Relaxed crystal structures

Al8C3N4 (R3m), relaxed in r2SCAN:
{"group": "R3m", "cell": {"a": 3.219, "c": 54.932}, "sites": [["C", "3a", 0, 0, 0], ["C", "3a", 0, 0, 0.721], ["C", "3a", 0, 0, 0.1014], ["Al", "3a", 0, 0, 0.6871], ["Al", "3a", 0, 0, 0.0626], ["Al", "3a", 0, 0, 0.7635], ["Al", "3a", 0, 0, 0.1374], ["Al", "3a", 0, 0, 0.8493], ["Al", "3a", 0, 0, 0.2275], ["Al", "3a", 0, 0, 0.9391], ["Al", "3a", 0, 0, 0.3173], ["N", "3a", 0, 0, 0.8152], ["N", "3a", 0, 0, 0.1934], ["N", "3a", 0, 0, 0.9051], ["N", "3a", 0, 0, 0.2832]]}

B11C3N10 (P-6m2), relaxed in r2SCAN:
{"group": "P-6m2", "cell": {"a": 5.027, "c": 20.765}, "sites": [["B", "1c", "1/3", "2/3", 0], ["B", "1e", "2/3", "1/3", 0], ["C", "3j", 0.1593, 0.8407, 0], ["C", "3j", 0.8406, 0.1594, 0], ["B", "2i", "2/3", "1/3", 0.1684], ["B", "6n", 0.1666, 0.8334, 0.1684], ["N", "2g", 0, 0, 0.1685], ["N", "6n", 0.5, 0.5, 0.1683], ["N", "2i", "2/3", "1/3", 0.3342], ["N", "6n", 0.1667, 0.8333, 0.3343], ["B", "2g", 0, 0, 0.3343], ["B", "6n", 0.5, 0.5, 0.3343], ["B", "1f", "2/3", "1/3", 0.5], ["B", "3k", 0.1667, 0.8333, 0.5], ["N", "1b", 0, 0, 0.5], ["N", "3k", 0.5, 0.5, 0.5]]}

Al8C3N4 (Cm), relaxed in r2SCAN:
{"group": "Cm", "cell": {"a": 5.578, "b": 9.661, "c": 18.297, "beta": 95.83}, "sites": [["C", "2a", 0, 0, 0], ["C", "4b", 0.0039, 0.332, -0.0005], ["Al", "2a", 0.6847, 0, 0.0553], ["Al", "4b", 0.6895, 0.3312, 0.0554], ["C", "2a", 0.7227, 0, 0.1604], ["C", "4b", 0.7228, 0.3336, 0.1604], ["Al", "2a", 0.0597, 0, 0.1715], ["Al", "4b", 0.0639, 0.3333, 0.1833], ["Al", "2a", 0.7699, 0, 0.284], ["Al", "4b", 0.7611, 0.3364, 0.284], ["N", "2a", 0.1039, 0, 0.304], ["C", "4b", 0.1026, 0.3333, 0.2994], ["Al", "2a", 0.1401, 0, 0.4123], ["Al", "4b", 0.139, 0.3333, 0.4088], ["N", "2a", 0.8176, 0, 0.4392], ["N", "4b", 0.8148, 0.3343, 0.4392], ["Al", "2a", 0.8514, 0, 0.5442], ["Al", "4b", 0.8503, 0.3337, 0.5441], ["N", "2a", 0.1941, 0, 0.5742], ["N", "4b", 0.1934, 0.3333, 0.5722], ["Al", "2a", 0.2294, 0, 0.6804], ["Al", "4b", 0.2281, 0.3333, 0.6765], ["N", "2a", 0.8992, 0, 0.7063], ["N", "4b", 0.9075, 0.3306, 0.7064], ["Al", "2a", 0.9385, 0, 0.8112], ["Al", "4b", 0.9402, 0.3328, 0.8113], ["C", "2a", 0.2831, 0, 0.8421], ["N", "4b", 0.2839, 0.3334, 0.8439], ["Al", "2a", 0.3167, 0, 0.9451], ["Al", "4b", 0.3183, 0.3338, 0.9452]]}

Al8C3N4 (Cm), relaxed in r2SCANh:
{"group": "Cm", "cell": {"a": 5.568, "b": 9.644, "c": 18.253, "beta": 95.83}, "sites": [["C", "2a", 0, 0, 0], ["C", "4b", 0.0039, 0.332, -0.0005], ["Al", "2a", 0.6849, 0, 0.0554], ["Al", "4b", 0.6895, 0.3312, 0.0554], ["C", "2a", 0.7229, 0, 0.1605], ["C", "4b", 0.7229, 0.3336, 0.1605], ["Al", "2a", 0.0599, 0, 0.172], ["Al", "4b", 0.064, 0.3333, 0.1834], ["Al", "2a", 0.7699, 0, 0.2842], ["Al", "4b", 0.7612, 0.3363, 0.2842], ["N", "2a", 0.1039, 0, 0.3039], ["C", "4b", 0.1026, 0.3333, 0.2995], ["Al", "2a", 0.1401, 0, 0.4124], ["Al", "4b", 0.1391, 0.3333, 0.409], ["N", "2a", 0.8178, 0, 0.4393], ["N", "4b", 0.8148, 0.3343, 0.4393], ["Al", "2a", 0.8515, 0, 0.5442], ["Al", "4b", 0.8504, 0.3337, 0.5442], ["N", "2a", 0.1941, 0, 0.5743], ["N", "4b", 0.1934, 0.3333, 0.5721], ["Al", "2a", 0.2295, 0, 0.6805], ["Al", "4b", 0.2281, 0.3333, 0.6765], ["N", "2a", 0.8991, 0, 0.7062], ["N", "4b", 0.9075, 0.3305, 0.7063], ["Al", "2a", 0.9384, 0, 0.8111], ["Al", "4b", 0.9403, 0.3327, 0.8113], ["C", "2a", 0.2832, 0, 0.8421], ["N", "4b", 0.2839, 0.3334, 0.8438], ["Al", "2a", 0.3167, 0, 0.9452], ["Al", "4b", 0.3183, 0.3338, 0.9452]]}

B16C9N13 (P-3), relaxed in r2SCAN:
{"group": "P-3", "cell": {"a": 8.988, "c": 10.505}, "sites": [["B", "6g", 0.3334, 0.0001, 0], ["C", "6g", 0.1583, 0, 0], ["C", "6g", 0.4916, 0.6666, -0.0002], ["C", "6g", 0.175, 0.6666, -0.0001], ["B", "2d", "1/3", "2/3", 0.6627], ["B", "6g", 0.1281, 0.1794, 0.3367], ["B", "6g", 0.3589, 0.1027, 0.3367], ["B", "6g", 0.5898, 0.0258, 0.3355], ["B", "6g", 0.282, 0.7948, 0.3337], ["N", "2d", "1/3", "2/3", 0.3334], ["N", "6g", 0.1282, 0.1795, 0.6624], ["N", "6g", 0.3589, 0.1025, 0.6656], ["N", "6g", 0.5898, 0.0256, 0.6654], ["N", "6g", 0.2821, 0.7949, 0.6625]]}

B9C3N8 (R-3m), relaxed in r2SCAN:
{"group": "R-3m", "cell": {"a": 5.032, "c": 51.972}, "sites": [["B", "6c", 0, 0, 0.3333], ["C", "18h", 0.1593, 0.8407, 0], ["B", "6c", 0, 0, 0.266], ["B", "18h", 0.1666, 0.8334, 0.0673], ["N", "6c", 0, 0, 0.0673], ["N", "18h", 0.5, 0.5, 0.0673], ["N", "6c", 0, 0, 0.1998], ["N", "18h", 0.1667, 0.8333, 0.1336], ["B", "6c", 0, 0, 0.1336], ["B", "18h", 0.5, 0.5, 0.1336]]}

B9C3N8 (Pm), relaxed in r2SCAN:
{"group": "Pm", "cell": {"a": 21.872, "b": 2.499, "c": 3.666, "beta": 110.73}, "sites": [["B", "1a", 0, 0, 0], ["C", "1b", 0.0398, 0.5, 0.0092], ["C", "1b", 0.105, 0.5, 0.0267], ["C", "1a", 0.1386, 0, 0.0355], ["B", "1a", 0.21, 0, 0.0414], ["N", "1b", 0.2434, 0.5, 0.0447], ["B", "1b", 0.3094, 0.5, 0.0413], ["N", "1a", 0.3423, 0, 0.0396], ["B", "1a", 0.4079, 0, 0.0322], ["N", "1b", 0.4407, 0.5, 0.0288], ["B", "1b", 0.5062, 0.5, 0.0197], ["N", "1a", 0.5389, 0, 0.0157], ["B", "1a", 0.6044, 0, 0.0065], ["N", "1b", 0.6372, 0.5, 0.0025], ["B", "1b", 0.7027, 0.5, -0.0059], ["N", "1a", 0.7355, 0, -0.0092], ["B", "1a", 0.8012, 0, -0.0148], ["N", "1b", 0.8341, 0.5, -0.0166], ["B", "1b", 0.9002, 0.5, -0.0158], ["N", "1a", 0.9334, 0, -0.0144]]}

B9C3N8 (C2/m), relaxed in r2SCAN:
{"group": "C2/m", "cell": {"a": 8.715, "b": 5.032, "c": 34.606, "beta": 89.73}, "sites": [["C", "4i", 0.2504, 0, 0.0504], ["C", "4i", 0.9318, 0, 0.0511], ["C", "8j", 0.1708, 0.239, 0.0506], ["C", "8j", 0.0114, 0.239, 0.0509], ["B", "4i", 0.4244, 0, 0.0508], ["B", "4i", 0.7578, 0, 0.0506], ["N", "4i", 0.09, 0, 0.1519], ["N", "4i", 0.59, 0, 0.1518], ["N", "8j", 0.34, 0.25, 0.1518], ["B", "4i", 0.9234, 0, 0.1518], ["B", "4i", 0.4233, 0, 0.1518], ["B", "8j", 0.1733, 0.2499, 0.1518], ["B", "4i", 0.0879, 0, 0.2513], ["B", "4i", 0.5879, 0, 0.2513], ["B", "8j", 0.3379, 0.25, 0.2513], ["N", "4i", 0.9212, 0, 0.2513], ["N", "4i", 0.4212, 0, 0.2513], ["N", "8j", 0.1712, 0.25, 0.2513], ["N", "4i", 0.0861, 0, 0.3508], ["N", "4i", 0.5861, 0, 0.3508], ["N", "8j", 0.3361, 0.25, 0.3508], ["B", "4i", 0.9195, 0, 0.3508], ["B", "4i", 0.4195, 0, 0.3508], ["B", "8j", 0.1695, 0.25, 0.3508], ["B", "4i", 0.0843, 0, 0.4503], ["B", "4i", 0.5843, 0, 0.4503], ["B", "8j", 0.3343, 0.25, 0.4503], ["N", "4i", 0.9176, 0, 0.4503], ["N", "4i", 0.4176, 0, 0.4503], ["N", "8j", 0.1676, 0.25, 0.4503]]}
